Relaxed crystal structures

NbN (P-6m2), relaxed in PBEsol:
{"group": "P-6m2", "cell": {"a": 2.935, "c": 2.857}, "sites": [["Nb", "1a", 0, 0, 0], ["N", "1d", "1/3", "2/3", 0.5]]}
